Relaxed surfaces of Pb4H2CO4Cl6 (P21/m)

Miller indices refer to the conventional cell with roughly a = 4.2 Å, b = 9.2 Å, c = 16.7 Å, beta = 91.8°. A slab's termination, or an adsorbate's site, needn't be the most stable one. Unless it was free, the lattice is the bulk crystal's, which may come from another functional.

A (110) slab (10 C, 60 Cl, 20 H, 40 O and 40 Pb atoms), relaxed in r2SCAN+rVV10 with the first 66 atoms held:
170
Lattice="10.0685 0 0 0.2018 16.4952 0 0 0 34.8538" pbc="T T F"
Pb 3.314 8.599 13.664
Cl 3.304 11.582 13.765
O 3.131 3.228 13.92
Pb 5.55 3.559 14.408
Cl 5.665 6.532 14.628
Cl 5.921 14.788 14.725
Cl 0.683 1.136 14.807
Cl 0.608 9.396 14.754
Pb 0.427 12.373 14.839
C 2.684 3.922 14.921
O 1.459 4.31 14.907
H 1.727 6.26 15.242
H 6.83 9.641 15.181
O 6.442 11.598 15.216
O 2.437 6.861 15.54
O 7.51 9.023 15.515
Cl 2.549 14.47 15.498
Cl 7.397 1.413 15.557
O 3.505 4.285 15.839
H 8.219 9.624 15.814
H 3.116 6.243 15.874
O 8.487 11.573 16.149
C 7.263 11.961 16.135
Pb 9.519 3.51 16.217
Cl 9.264 14.747 16.248
Cl 4.025 1.095 16.33
Cl 9.339 6.487 16.302
Cl 4.282 9.351 16.428
Pb 4.397 12.324 16.647
O 6.816 12.655 17.135
Cl 6.643 4.301 17.291
Pb 6.633 7.284 17.392
Pb 6.723 15.901 17.427
Pb 1.694 16.376 17.427
Pb 1.582 8.497 17.462
Cl 1.572 11.48 17.563
O 1.399 3.126 17.719
Pb 3.818 3.457 18.207
Cl 3.933 6.43 18.426
Cl 4.189 14.686 18.524
Cl 9.02 1.034 18.606
Cl 8.945 9.294 18.552
Pb 8.764 12.271 18.637
C 0.952 3.82 18.719
O 9.796 4.208 18.705
H 10.064 6.158 19.04
H 5.098 9.539 18.979
O 4.71 11.496 19.015
O 0.705 6.759 19.339
O 5.778 8.921 19.313
Cl 0.817 14.368 19.297
Cl 5.665 1.311 19.356
O 1.773 4.183 19.637
H 6.487 9.522 19.612
H 1.384 6.141 19.673
O 6.755 11.471 19.947
C 5.531 11.859 19.933
Pb 7.787 3.408 20.015
Cl 7.532 14.645 20.047
Cl 2.293 0.993 20.128
Cl 7.607 6.385 20.1
Cl 2.55 9.249 20.226
Pb 2.665 12.222 20.446
O 5.084 12.553 20.934
Cl 4.911 4.199 21.089
Pb 4.901 7.182 21.19
Cl 3.961 1.425 7.405
Cl 5.991 14.561 7.791
H 9.771 9.594 7.959
O 0.64 9.551 8.213
O 9.553 14.092 8.448
H 0.806 10.448 8.556
Cl 7.615 1.479 8.693
Cl 7.654 9.582 8.742
Pb 2.848 3.568 8.829
Cl 3.077 6.648 8.825
C 0.49 13.457 8.949
Pb 7.667 12.633 9.047
O 0.433 12.197 9.176
O 1.515 14.146 9.337
Pb 5.28 0.133 9.416
Cl 0.07 4.415 9.734
Pb 10.113 16.191 9.767
Pb 0.603 7.604 9.857
O 4.933 3.537 10.025
Pb 5.323 8.655 10.034
Cl 4.97 11.592 10.041
Cl 2.346 1.376 10.699
Pb 7.423 3.641 10.698
Cl 7.417 6.675 10.78
Cl 7.744 14.961 10.902
Cl 2.427 9.436 10.956
H 8.623 9.537 10.994
Pb 2.241 12.535 11.009
C 4.485 4.09 11.11
O 3.236 4.384 11.167
H 3.573 6.446 11.37
O 8.126 11.851 11.415
O 9.34 9.169 11.544
Cl 4.264 14.604 11.567
O 4.257 6.976 11.82
H 9.834 9.966 11.844
Cl 9.072 1.558 11.87
O 5.307 4.397 12.043
H 4.875 6.305 12.172
O 10.165 11.714 12.346
C 8.957 12.153 12.343
Pb 1.186 3.599 12.429
Cl 0.915 14.956 12.368
Cl 5.698 1.249 12.528
Cl 1.075 6.598 12.555
Cl 6.083 9.456 12.632
Pb 6.094 12.473 12.828
O 8.537 12.846 13.36
Cl 8.385 4.465 13.464
Pb 8.392 7.44 13.533
Pb 3.521 16.438 13.571
Pb 8.502 15.986 13.675
Pb 9.983 16.29 21.178
Pb 9.891 8.341 21.321
Pb 4.895 15.839 21.283
Cl 9.898 11.317 21.39
O 9.747 2.936 21.494
Pb 2.12 3.308 22.026
Cl 2.132 6.326 22.222
Cl 7.14 9.184 22.299
Cl 2.517 14.533 22.326
Pb 7.029 12.182 22.425
Cl 7.3 0.826 22.486
C 9.326 3.629 22.511
O 8.118 4.067 22.508
H 3.339 9.477 22.682
O 2.908 11.385 22.811
H 8.45 5.816 23.01
O 3.958 8.806 23.034
Cl 9.211 14.223 22.984
Cl 3.95 1.177 23.287
O 8.944 6.612 23.31
O 0.088 3.93 23.439
H 4.642 9.336 23.483
O 4.979 11.398 23.687
C 3.73 11.691 23.744
Pb 5.974 3.246 23.845
H 9.66 6.244 23.859
Cl 5.787 6.346 23.898
Cl 0.471 0.821 23.952
Cl 0.798 9.106 24.074
Pb 0.792 12.14 24.155
Cl 5.869 14.405 24.155
Cl 3.245 4.19 24.813
Pb 2.892 7.126 24.82
O 3.281 12.245 24.828
Pb 7.612 8.177 24.997
Cl 8.145 11.367 25.12
Pb 8.372 16.086 25.086
Pb 2.935 15.649 25.438
O 6.7 1.635 25.517
O 7.782 3.584 25.678
Pb 0.548 3.148 25.807
C 7.725 2.325 25.905
Cl 5.138 9.133 26.029
Pb 5.367 12.214 26.025
Cl 0.561 6.2 26.112
Cl 0.599 14.302 26.161
H 7.409 5.333 26.297
O 8.731 1.69 26.406
O 7.575 6.23 26.641
H 8.512 6.187 26.895
Cl 2.224 1.221 27.063
Cl 4.254 14.356 27.448
